Relaxed structures: I4/mmm TiH2(101) on Fm-3m Cu(111)

9 cells of TiH2(101) on 14 of Cu(111), with [1-5-1] along [11-2]; the film is strained by +4.0% and −1.6% in the plane and −1.4% along its normal. The learned potential PET-MAD placed the film on the substrate, for up to three pairs of terminations. DFT then relaxed up to 6 Å on each side of the interface, with the rest of the substrate held and the rest of the film rigid, and the same atoms of each slab alone.

The interface (84 Cu, 72 H and 36 Ti atoms), relaxed in r2SCAN+rVV10:
192
Lattice="-7.5718 -4.3716 0 2.5239 -8.7432 0 0 0 34.56" pbc="T T F"
Cu -5.047 -10.205 6.885
Cu -2.523 -10.205 6.885
Cu -6.309 -8.019 6.885
Cu -3.785 -8.019 6.885
Cu -1.261 -8.019 6.885
Cu 1.262 -8.019 6.885
Cu -5.047 -5.834 6.885
Cu -2.523 -5.834 6.885
Cu 0.001 -5.834 6.885
Cu -6.309 -3.648 6.885
Cu -3.785 -3.648 6.885
Cu -1.261 -3.648 6.885
Cu -2.523 -1.462 6.885
Cu 0.001 -1.462 6.885
Cu -5.048 -11.663 8.913
Cu -3.786 -9.477 8.913
Cu -1.262 -9.477 8.913
Cu -5.048 -7.291 8.913
Cu -2.524 -7.291 8.913
Cu 0 -7.291 8.913
Cu -6.31 -5.106 8.913
Cu -3.786 -5.105 8.913
Cu -1.262 -5.105 8.913
Cu 1.262 -5.106 8.913
Cu -5.048 -2.92 8.913
Cu -2.524 -2.92 8.913
Cu 0 -2.92 8.913
Cu -1.262 -0.734 8.913
Cu -3.781 -10.927 10.945
Cu -5.043 -8.741 10.945
Cu -2.519 -8.741 10.945
Cu 0.005 -8.741 10.945
Cu -6.305 -6.555 10.945
Cu -3.781 -6.555 10.945
Cu -1.257 -6.555 10.945
Cu 1.267 -6.555 10.945
Cu -7.567 -4.369 10.945
Cu -5.043 -4.369 10.945
Cu -2.519 -4.369 10.945
Cu 0.005 -4.369 10.945
Cu -3.781 -2.184 10.945
Cu -1.257 -2.184 10.945
Cu -5.064 -10.203 12.964
Cu -2.521 -10.197 12.964
Cu -6.312 -8.005 13.027
Cu -3.794 -7.996 12.99
Cu -1.273 -8.002 12.977
Cu 1.242 -8.029 12.983
Cu -5.047 -5.837 13.027
Cu -2.519 -5.826 12.995
Cu -0.007 -5.825 12.987
Cu -6.305 -3.666 12.971
Cu -3.76 -3.659 12.977
Cu -1.25 -3.637 13.019
Cu -2.517 -1.453 13.006
Cu -0.001 -1.46 13.041
Cu -5.046 -11.696 14.946
Cu -4.996 -2.932 14.941
Cu -3.816 -9.47 14.952
Cu -1.279 -9.416 15.001
Cu -2.532 -7.261 15.046
Cu -0.022 -7.274 15.025
Cu 1.236 -5.122 15.031
Cu 1.271 -9.437 15.108
Cu -5.047 -7.304 15.116
Cu -6.266 -5.112 15.098
Cu -3.745 -5.107 15.062
Cu -1.261 -5.091 15.056
Cu -2.51 -2.874 15.052
Cu -0.008 -2.902 15.129
Cu -3.758 -10.984 16.845
Cu -1.327 -10.786 17.002
Cu -2.687 -8.734 17.017
Cu 1.314 -6.692 17.005
Cu -5.117 -8.899 17.104
Cu -0.075 -8.704 17.128
Cu -1.302 -6.562 17.131
Cu -0.012 -4.427 17.133
Cu -4.933 -4.286 17.098
Cu -2.49 -4.255 17.092
Cu -6.304 -6.613 17.221
Cu -3.822 -6.532 17.182
Cu -7.457 -4.392 17.165
Cu -1.297 -2.096 17.193
H -4.516 -12.685 18.839
H -2.158 -10.228 18.808
H -5.293 -9.636 18.804
H 0.017 -7.822 18.763
H -3.084 -7.258 18.796
H -0.774 -4.824 18.769
H -3.935 -4.403 18.799
H -6.165 -6.787 18.918
H -1.624 -1.972 18.888
Ti -3.956 -10.85 19.343
Ti -1.686 -8.435 19.408
Ti 0.524 -6.003 19.399
Ti -2.537 -5.535 19.428
Ti -3.367 -2.686 19.427
Ti 1.34 -8.928 19.486
Ti -4.757 -7.9 19.48
Ti -5.66 -5.041 19.492
Ti -0.293 -3.118 19.506
H -3.412 -9.12 20.05
H 1.899 -7.162 20.047
H -0.361 -9.639 20.076
H -1.17 -6.692 20.066
H -4.256 -6.169 20.109
H 1.085 -4.271 20.092
H -2.003 -3.808 20.094
H -5.127 -3.28 20.059
H 0.196 -1.346 20.115
H -3.905 -10.915 21.309
H -1.663 -8.5 21.335
H 0.589 -6.064 21.332
H -3.347 -2.67 21.347
H 1.42 -8.977 21.374
H -4.74 -8.011 21.37
H -2.496 -5.585 21.354
H -5.586 -5.088 21.382
H -0.258 -3.156 21.389
Ti -0.31 -9.652 21.998
Ti -3.384 -9.172 21.986
Ti 1.946 -7.213 21.986
Ti -1.134 -6.744 21.991
Ti -4.226 -6.249 22.016
Ti 1.101 -4.315 22.006
Ti -1.995 -3.825 22.008
Ti -5.084 -3.321 21.992
Ti 0.253 -1.389 22.021
H -2.011 -10.337 22.589
H -5.086 -9.854 22.59
H 0.241 -7.912 22.597
H -2.843 -7.43 22.594
H -5.935 -6.941 22.603
H -0.607 -5.003 22.596
H -3.7 -4.504 22.597
H -6.779 -4.016 22.598
H -1.455 -2.083 22.602
H -0.202 -9.76 23.898
H -3.286 -9.275 23.898
H 2.042 -7.332 23.898
H -1.043 -6.846 23.898
H -4.128 -6.36 23.898
H 1.2 -4.417 23.898
H -1.884 -3.932 23.898
H -4.969 -3.446 23.898
H 0.359 -1.503 23.898
Ti -1.911 -10.442 24.486
Ti -4.996 -9.956 24.486
Ti 0.332 -8.013 24.486
Ti -2.753 -7.527 24.486
Ti -5.837 -7.042 24.486
Ti -0.509 -5.099 24.486
Ti -3.594 -4.613 24.486
Ti -6.679 -4.127 24.486
Ti -1.35 -2.184 24.486
H -3.624 -11.122 25.118
H 1.704 -9.179 25.118
H -1.381 -8.693 25.118
H -4.465 -8.208 25.118
H 0.863 -6.265 25.118
H -2.222 -5.779 25.118
H -5.307 -5.293 25.118
H 0.022 -3.35 25.118
H -3.063 -2.865 25.118
H -1.863 -10.492 26.393
H -4.947 -10.006 26.393
H 0.381 -8.063 26.393
H -2.704 -7.577 26.393
H -5.789 -7.091 26.393
H -0.46 -5.149 26.393
H -3.545 -4.663 26.393
H -6.63 -4.177 26.393
H -1.302 -2.234 26.393
Ti -3.572 -11.174 26.956
Ti -1.329 -8.745 26.956
Ti -4.413 -8.259 26.956
Ti 0.915 -6.316 26.956
Ti -2.17 -5.831 26.956
Ti -5.255 -5.345 26.956
Ti 0.074 -3.402 26.956
Ti -3.011 -2.916 26.956
Ti -0.768 -0.488 26.956
H -5.326 -11.836 27.733
H 0.002 -9.893 27.733
H -3.082 -9.408 27.733
H -6.167 -8.922 27.733
H -0.839 -6.979 27.733
H -3.924 -6.493 27.733
H -7.009 -6.008 27.733
H -1.68 -4.064 27.733
H -4.765 -3.579 27.733

The strained slab of I4/mmm TiH2(101) alone (72 H and 36 Ti atoms), relaxed in r2SCAN+rVV10:
108
Lattice="-7.5718 -4.3716 0 2.5239 -8.7432 0 0 0 22.4" pbc="T T F"
H -4.565 -12.595 6.62
H -2.321 -10.167 6.619
H -5.406 -9.681 6.62
H -0.078 -7.738 6.62
H -3.163 -7.252 6.62
H -6.247 -6.767 6.62
H -0.919 -4.824 6.62
H -4.004 -4.338 6.619
H -1.76 -1.909 6.619
Ti -4.074 -10.824 7.455
Ti 1.254 -8.881 7.455
Ti -1.83 -8.395 7.455
Ti -4.915 -7.909 7.455
Ti 0.413 -5.966 7.455
Ti -2.672 -5.48 7.455
Ti -5.756 -4.995 7.455
Ti -0.428 -3.052 7.455
Ti -3.513 -2.566 7.455
H -0.451 -9.561 8.005
H -3.536 -9.075 8.005
H 1.793 -7.132 8.005
H -1.292 -6.647 8.005
H -4.377 -6.161 8.005
H 0.951 -4.218 8.005
H -2.133 -3.732 8.005
H -5.218 -3.246 8.005
H 0.11 -1.303 8.005
H -3.975 -10.873 9.309
H 1.354 -8.93 9.309
H -1.731 -8.444 9.309
H -4.816 -7.958 9.309
H 0.512 -6.016 9.309
H -2.572 -5.53 9.309
H -5.657 -5.044 9.309
H -0.329 -3.101 9.309
H -3.414 -2.615 9.309
Ti -0.357 -9.606 9.954
Ti -3.442 -9.12 9.954
Ti 1.886 -7.177 9.954
Ti -1.198 -6.692 9.954
Ti -4.283 -6.206 9.954
Ti 1.045 -4.263 9.954
Ti -2.04 -3.777 9.954
Ti -5.125 -3.292 9.954
Ti 0.203 -1.349 9.954
H -2.065 -10.286 10.552
H -5.15 -9.8 10.552
H 0.178 -7.857 10.552
H -2.906 -7.372 10.552
H -5.991 -6.886 10.552
H -0.663 -4.943 10.552
H -3.748 -4.457 10.552
H -6.832 -3.972 10.552
H -1.504 -2.029 10.552
H -0.235 -9.682 11.846
H -3.32 -9.196 11.846
H 2.009 -7.253 11.846
H -1.076 -6.767 11.846
H -4.161 -6.282 11.846
H 1.167 -4.339 11.846
H -1.917 -3.853 11.846
H -5.002 -3.367 11.846
H 0.326 -1.424 11.846
Ti -1.944 -10.363 12.434
Ti -5.029 -9.877 12.434
Ti 0.299 -7.934 12.434
Ti -2.786 -7.449 12.434
Ti -5.871 -6.963 12.434
Ti -0.542 -5.02 12.434
Ti -3.627 -4.534 12.434
Ti -6.712 -4.049 12.434
Ti -1.384 -2.106 12.434
H -3.657 -11.043 13.066
H 1.671 -9.101 13.066
H -1.414 -8.615 13.066
H -4.499 -8.129 13.066
H 0.83 -6.186 13.066
H -2.255 -5.7 13.066
H -5.34 -5.215 13.066
H -0.012 -3.272 13.066
H -3.096 -2.786 13.066
H -1.896 -10.413 14.341
H -4.981 -9.927 14.341
H 0.348 -7.984 14.341
H -2.737 -7.499 14.341
H -5.822 -7.013 14.341
H -0.494 -5.07 14.341
H -3.578 -4.584 14.341
H -6.663 -4.099 14.341
H -1.335 -2.156 14.341
Ti -3.605 -11.095 14.904
Ti 1.723 -9.152 14.904
Ti -1.362 -8.666 14.904
Ti -4.447 -8.181 14.904
Ti 0.882 -6.238 14.904
Ti -2.203 -5.752 14.904
Ti -5.288 -5.266 14.904
Ti 0.04 -3.323 14.904
Ti -3.045 -2.838 14.904
H -5.359 -11.758 15.681
H -0.031 -9.815 15.681
H -3.116 -9.329 15.681
H -6.2 -8.843 15.681
H -0.872 -6.9 15.681
H -3.957 -6.415 15.681
H -7.042 -5.929 15.681
H -1.713 -3.986 15.681
H -4.798 -3.5 15.681
